Relaxed structures: Pnma Ca2Ge(100) on P42/mnm SnO2(110)

2 cells of Ca2Ge(100) on 4 of SnO2(110), with [010] along [1-12]; the film is strained by +3.9% and −4.5% in the plane and +0.4% along its normal. The learned potential PET-MAD placed the film on the substrate, for up to three pairs of terminations. DFT then relaxed up to 6 Å on each side of the interface, with the rest of the substrate held and the rest of the film rigid, and the same atoms of each slab alone.

The interface (48 Ca, 24 Ge, 96 O and 48 Sn atoms), relaxed in r2SCAN+rVV10:
216
Lattice="6.4097 6.7203 0 -6.4097 6.7203 0 0 0 57.6" pbc="T T F"
O -0.001 0 7.276
O -3.206 6.721 7.276
O -0.001 6.721 7.276
O 3.204 6.721 7.276
O -1.602 2.111 8.449
O 1.602 2.111 8.449
O -1.603 4.6 8.447
O 1.602 4.6 8.447
Sn -4.808 6.716 8.441
Sn -1.603 6.716 8.441
Sn 1.602 6.716 8.441
Sn 4.807 6.716 8.441
O -1.602 8.831 8.449
O 1.602 8.831 8.449
O -1.603 11.32 8.447
O 1.602 11.32 8.447
Sn -0.001 3.356 8.712
Sn -3.206 10.076 8.712
Sn -0.001 10.076 8.712
Sn 3.204 10.076 8.712
O -3.203 6.716 9.889
O 0.001 6.716 9.889
O 3.206 6.716 9.889
O 0.001 13.437 9.889
O -0.001 3.359 10.705
O 3.204 3.359 10.705
O 0 10.08 10.705
O 3.204 10.08 10.705
Sn -3.205 6.718 11.935
Sn 0 6.718 11.935
Sn 3.205 6.718 11.935
Sn 0 13.438 11.935
Sn -1.603 3.358 12.025
Sn 1.602 3.358 12.025
O -4.807 5.403 11.983
O -1.602 5.403 11.983
O 1.602 5.403 11.983
O 4.807 5.403 11.983
O -4.807 8.033 11.982
O -1.602 8.033 11.982
O 1.602 8.033 11.982
O 4.807 8.033 11.982
Sn -1.603 10.078 12.025
Sn 1.602 10.078 12.025
O -3.205 3.36 13.281
O 0 3.36 13.281
O 3.205 3.36 13.281
O 0 10.08 13.281
O 0 0 14.029
O -3.205 6.72 14.029
O 0 6.72 14.029
O 3.205 6.72 14.029
O -1.602 2.054 15.335
O 1.602 2.054 15.335
Sn -3.205 3.36 15.335
Sn 0 3.36 15.335
Sn 3.205 3.36 15.335
O -1.602 4.666 15.335
O 1.602 4.666 15.335
Sn -4.807 6.72 15.335
Sn -1.602 6.72 15.335
Sn 1.602 6.72 15.335
Sn 4.807 6.72 15.335
O -1.602 8.774 15.335
O 1.602 8.774 15.335
Sn 0 10.08 15.335
O -1.602 11.386 15.335
O 1.602 11.386 15.335
O 0 0 16.642
O -3.205 6.72 16.642
O 0 6.72 16.642
O 3.205 6.72 16.642
O -3.205 3.36 17.389
O 0 3.36 17.389
O 3.205 3.36 17.389
O 0 10.08 17.389
Sn 0 0 18.695
Sn -1.602 3.36 18.695
Sn 1.602 3.36 18.695
O -4.807 5.414 18.695
O -1.602 5.414 18.695
O 1.602 5.414 18.695
O 4.807 5.414 18.695
Sn -3.205 6.72 18.695
Sn 0 6.72 18.695
Sn 3.205 6.72 18.695
O -4.807 8.026 18.695
O -1.602 8.026 18.695
O 1.602 8.026 18.695
O 4.807 8.026 18.695
Sn -1.602 10.08 18.695
Sn 1.602 10.08 18.695
O -3.205 3.36 20.002
O 0 3.36 20.002
O 3.205 3.36 20.002
O 0 10.08 20.002
O 0 0 20.75
O -3.205 6.72 20.75
O 0 6.72 20.75
O 3.205 6.72 20.75
Sn -3.203 3.357 22.027
Sn -1.602 6.714 22.042
Sn 1.602 6.718 22.033
Sn -0.004 10.079 22.048
O -1.602 2.066 22.093
O 1.612 2.069 22.061
Sn 0.013 3.353 22.079
Sn 3.2 3.36 22.061
O -1.593 4.666 22.099
O 1.599 4.675 22.069
Sn -4.865 6.721 22.066
Sn 4.862 6.711 22.073
O -1.606 8.761 22.099
O 1.599 8.763 22.084
O -1.611 11.363 22.064
O 1.607 11.368 22.069
O -3.253 6.74 23.328
O 3.235 6.666 23.338
O 0 0.001 23.371
O 0.011 6.699 23.402
O -0.025 10.064 24.117
O 3.208 10.065 24.081
O 0.08 3.384 24.182
O 3.174 3.408 24.153
Sn -3.333 6.7 25.295
Sn 3.311 6.709 25.307
Sn -1.587 3.424 25.361
O -1.783 5.422 25.357
O 1.767 7.981 25.365
Sn 1.598 9.99 25.359
Sn -1.626 10.162 25.439
Sn -0.015 6.71 25.468
Sn 1.668 3.29 25.608
O -1.784 8.033 25.552
O 4.89 5.491 25.664
O -4.888 7.953 25.733
O -4.827 5.383 25.881
O 1.862 5.368 25.856
O 4.778 8.062 25.91
Sn 6.375 6.739 26.504
O 3.184 10.085 26.721
O -0.059 3.477 26.832
O 0.019 9.973 26.752
O -3.083 9.921 26.882
Ca -1.193 8.341 27.855
Ca 0.815 5.229 28.112
Ca 1.812 11.199 28.137
Ca -1.885 2.461 28.235
Ge 6.125 6.811 29.28
Ge -1.986 5.386 29.589
Ge 1.264 8.688 29.803
Ca -3.909 7.605 30.161
Ge 2.536 3.996 30.26
Ca -0.876 10.74 30.356
Ca 3.185 6.83 30.984
Ca -0.169 3.422 31.198
Ca -0.605 7.202 31.522
Ca 2.561 10.728 31.608
Ca -6.322 6.629 32.557
Ca -3.099 9.893 32.862
Ge -1.893 2.016 33.324
Ge 1.312 5.376 33.324
Ge -3.522 7.021 33.35
Ge -0.265 10.475 33.386
Ca -1.494 4.894 34.034
Ca 1.711 8.254 34.034
Ca 1.003 2.239 35.06
Ca 4.208 5.599 35.06
Ca -1.482 8.256 35.368
Ca 1.723 11.617 35.368
Ca 1.018 5.6 36.398
Ca 4.223 8.961 36.398
Ge 3.021 3.431 37.149
Ge -1.786 5.109 37.104
Ge 6.226 6.791 37.149
Ge 1.419 8.469 37.104
Ca -3.788 7.276 37.854
Ca -0.583 10.636 37.854
Ca 0.123 3.213 38.887
Ca 3.328 6.573 38.887
Ca -0.599 7.274 39.193
Ca 2.605 10.634 39.193
Ca -3.095 9.932 40.218
Ca 0.109 13.292 40.218
Ge -3.497 7.057 40.932
Ge -0.292 10.417 40.932
Ge -1.893 2.016 40.971
Ge 1.312 5.376 40.971
Ca -1.494 4.894 41.681
Ca 1.711 8.254 41.681
Ca 1.003 2.239 42.708
Ca 4.208 5.599 42.708
Ca -1.482 8.256 43.015
Ca 1.723 11.617 43.015
Ca 1.018 5.6 44.045
Ca 4.223 8.961 44.045
Ge 3.021 3.431 44.796
Ge -1.786 5.109 44.751
Ge 6.226 6.791 44.796
Ge 1.419 8.469 44.751
Ca -3.77 7.267 45.459
Ca -0.566 10.627 45.459
Ca 0.133 3.217 46.545
Ca 3.337 6.577 46.545
Ca -0.592 7.244 46.904
Ca 2.613 10.604 46.904
Ca -6.153 6.479 47.787
Ca -2.948 9.839 47.787
Ge -3.403 7.053 48.48
Ge -0.198 10.413 48.48
Ge 1.367 5.237 48.878
Ge 4.571 8.597 48.878
Ca -1.614 4.958 49.542
Ca 1.591 8.318 49.542
Ca 0.978 2.308 50.009
Ca 4.183 5.668 50.009

The strained slab of Pnma Ca2Ge(100) alone (48 Ca and 24 Ge atoms), relaxed in r2SCAN+rVV10:
72
Lattice="6.4097 6.7203 0 -6.4097 6.7203 0 0 0 35.84" pbc="T T F"
Ca -1.521 8.206 6.947
Ca 1.684 11.566 6.947
Ca 1.081 5.559 7.378
Ca 4.286 8.919 7.378
Ge -1.916 5.284 8.104
Ge 1.289 8.644 8.104
Ge 2.859 3.476 8.492
Ge 6.064 6.836 8.492
Ca -4.01 7.419 9.14
Ca -0.805 10.779 9.14
Ca 0.024 3.301 10.016
Ca 3.229 6.661 10.016
Ca -0.676 7.31 10.412
Ca 2.529 10.67 10.412
Ca -3.197 9.99 11.477
Ca 0.008 13.35 11.477
Ge -1.976 2.071 12.195
Ge 1.229 5.431 12.195
Ge -3.549 7.077 12.183
Ge -0.344 10.437 12.183
Ca -1.577 4.95 12.905
Ca 1.627 8.31 12.905
Ca 0.92 2.295 13.932
Ca 4.125 5.655 13.932
Ca -1.565 8.312 14.239
Ca 1.64 11.672 14.239
Ca 0.935 5.656 15.269
Ca 4.139 9.016 15.269
Ge 2.938 3.486 16.02
Ge -1.869 5.164 15.975
Ge 6.142 6.847 16.02
Ge 1.336 8.525 15.975
Ca -3.871 7.332 16.725
Ca -0.667 10.692 16.725
Ca 0.04 3.268 17.758
Ca 3.245 6.629 17.758
Ca -0.682 7.33 18.064
Ca 2.522 10.69 18.064
Ca -3.179 9.987 19.09
Ca 0.026 13.348 19.09
Ge -1.976 2.071 19.842
Ge 1.229 5.431 19.842
Ge -3.58 7.112 19.803
Ge -0.375 10.472 19.803
Ca -1.577 4.95 20.553
Ca 1.627 8.31 20.553
Ca 0.92 2.295 21.579
Ca 4.125 5.655 21.579
Ca -1.565 8.312 21.886
Ca 1.64 11.672 21.886
Ca 0.935 5.656 22.916
Ca 4.139 9.016 22.916
Ge -1.869 5.164 23.622
Ge 1.336 8.525 23.622
Ge 2.938 3.486 23.667
Ge 6.142 6.847 23.667
Ca -3.854 7.323 24.331
Ca -0.649 10.683 24.331
Ca 0.049 3.272 25.417
Ca 3.254 6.633 25.417
Ca -0.675 7.3 25.775
Ca 2.529 10.66 25.775
Ca -3.031 9.894 26.658
Ca 0.174 13.255 26.658
Ge -3.486 7.109 27.351
Ge -0.281 10.469 27.351
Ge 1.283 5.293 27.75
Ge 4.488 8.653 27.75
Ca -1.697 5.013 28.413
Ca 1.508 8.373 28.413
Ca 0.895 2.363 28.881
Ca 4.099 5.723 28.881
